Relaxed structures: Fddd RuAl2(101) on Pnma BaBr2(001)

1 cell of RuAl2(101) on 1 of BaBr2(001), with [10-1] along [010]; the film is strained by +3.5% and −0.7% in the plane and −0.2% along its normal. The learned potential PET-MAD placed the film on the substrate, for up to three pairs of terminations. DFT then relaxed up to 6 Å on each side of the interface, with the rest of the substrate held and the rest of the film rigid, and the same atoms of each slab alone.

The interface (44 Al, 8 Ba, 16 Br and 22 Ru atoms), relaxed in r2SCAN+rVV10:
90
Lattice="4.9392 0 0 0 8.2412 0 0 0 56" pbc="T T F"
Br 3.7 8.108 7.354
Br 1.228 2.95 8.125
Ba 1.229 6.218 8.111
Br 3.701 5.208 9.813
Ba 3.692 2.001 10.091
Br 1.23 8 10.786
Br 1.235 3.889 12.336
Ba 3.704 6.171 12.851
Br 3.704 1.186 13.336
Br 1.235 7.056 14.721
Ba 1.235 2.07 15.206
Br 3.704 4.352 15.722
Br 3.704 0.231 17.297
Ba 1.235 6.19 17.813
Br 1.235 2.935 18.298
Br 3.704 5.306 19.683
Ba 3.704 2.051 20.168
Br 1.235 8.01 20.683
Br 1.189 3.927 22.144
Ba 3.627 6.224 22.755
Br 3.657 1.12 23.223
Br 1.121 7.024 24.915
Ba 1.19 2.163 24.953
Br 3.647 4.224 25.252
Al 3.825 1.413 27.863
Al 1.326 4.635 27.878
Al 3.72 6.662 27.938
Al 1.341 7.843 27.913
Ru 3.785 4.119 28.007
Ru 1.362 2.071 28.128
Al 2.435 0.698 29.995
Al 4.832 2.709 30.005
Al 2.389 3.487 30.027
Al 4.859 5.474 29.955
Ru 2.363 6.187 29.977
Ru 4.861 8.198 29.994
Al 1.002 1.373 32.047
Al 0.982 6.816 32.034
Al 3.454 7.588 32.045
Ru 3.473 2.053 32.061
Ru 0.994 4.119 32.055
Al 3.471 4.8 32.055
Al 4.559 0.651 34.11
Al 2.091 2.703 34.111
Al 4.56 3.473 34.111
Al 2.092 5.526 34.112
Ru 4.56 6.179 34.113
Ru 2.091 8.239 34.109
Al 3.193 1.405 36.179
Ru 0.722 2.059 36.179
Ru 3.192 4.118 36.176
Al 0.721 4.771 36.177
Al 3.193 6.824 36.178
Al 0.722 7.594 36.178
Al 1.822 0.651 38.244
Al 4.294 2.703 38.244
Al 1.823 3.473 38.244
Al 4.294 5.526 38.245
Ru 1.823 6.179 38.246
Ru 4.293 8.239 38.242
Al 0.457 1.405 40.312
Ru 2.925 2.059 40.312
Ru 0.456 4.118 40.309
Al 2.924 4.771 40.31
Al 0.456 6.824 40.311
Al 2.925 7.594 40.311
Al 4.025 0.651 42.377
Al 1.558 2.703 42.377
Al 4.026 3.473 42.377
Al 1.558 5.526 42.378
Ru 4.026 6.179 42.379
Ru 1.557 8.239 42.376
Ru 0.188 2.056 44.413
Ru 2.657 4.117 44.412
Al 2.652 1.379 44.454
Al 0.181 4.796 44.454
Al 2.694 6.826 44.457
Al 0.223 7.593 44.455
Al 3.796 2.681 46.486
Al 1.326 3.491 46.486
Ru 1.29 6.194 46.473
Ru 3.759 8.218 46.468
Al 1.249 0.7 46.55
Al 3.72 5.474 46.551
Ru 2.356 2.079 48.395
Ru 4.822 4.09 48.392
Al 4.902 6.614 48.61
Al 2.433 7.801 48.606
Al 4.809 1.474 48.714
Al 2.335 4.704 48.712

The strained slab of Fddd RuAl2(101) alone (44 Al and 22 Ru atoms), relaxed in r2SCAN+rVV10:
66
Lattice="4.9392 0 0 0 8.2412 0 0 0 34.56" pbc="T T F"
Al 3.843 1.52 6.818
Al 1.373 4.691 6.818
Al 3.735 6.628 6.971
Al 1.266 7.823 6.971
Ru 1.361 2.114 7.114
Ru 3.831 4.097 7.115
Al 2.438 0.734 8.985
Al 4.908 5.476 8.986
Ru 2.39 6.219 9.04
Ru 4.86 8.232 9.04
Al 4.841 2.692 9.052
Al 2.371 3.518 9.052
Al 1.012 1.383 11.082
Ru 3.473 2.072 11.095
Ru 1.004 4.138 11.095
Al 3.482 4.827 11.082
Al 0.975 6.833 11.073
Al 3.445 7.618 11.072
Ru 2.095 0.015 13.145
Al 4.563 0.667 13.146
Al 2.095 2.72 13.146
Al 4.564 3.49 13.146
Al 2.095 5.543 13.147
Ru 4.564 6.196 13.148
Al 3.197 1.422 15.214
Ru 0.726 2.075 15.214
Ru 3.196 4.135 15.211
Al 0.725 4.788 15.212
Al 3.196 6.841 15.213
Al 0.726 7.611 15.213
Ru 4.297 0.015 17.278
Al 1.826 0.667 17.279
Al 4.298 2.72 17.279
Al 1.827 3.49 17.279
Al 4.298 5.543 17.28
Ru 1.827 6.196 17.281
Al 0.46 1.422 19.347
Ru 2.929 2.075 19.348
Ru 0.46 4.135 19.344
Al 2.928 4.788 19.345
Al 0.46 6.841 19.346
Al 2.929 7.611 19.346
Ru 1.561 0.015 21.411
Al 4.029 0.667 21.412
Al 1.561 2.72 21.413
Al 4.03 3.49 21.413
Al 1.562 5.543 21.413
Ru 4.03 6.196 21.414
Ru 0.192 2.073 23.449
Ru 2.661 4.133 23.447
Al 2.655 1.396 23.489
Al 0.184 4.813 23.489
Al 2.697 6.843 23.493
Al 0.227 7.609 23.49
Al 3.799 2.698 25.521
Al 1.33 3.508 25.522
Ru 1.294 6.21 25.508
Ru 3.763 8.234 25.503
Al 1.253 0.716 25.585
Al 3.724 5.491 25.586
Ru 2.36 2.095 27.43
Ru 4.826 4.106 27.427
Al 4.906 6.63 27.645
Al 2.437 7.818 27.641
Al 4.813 1.491 27.749
Al 2.339 4.721 27.747
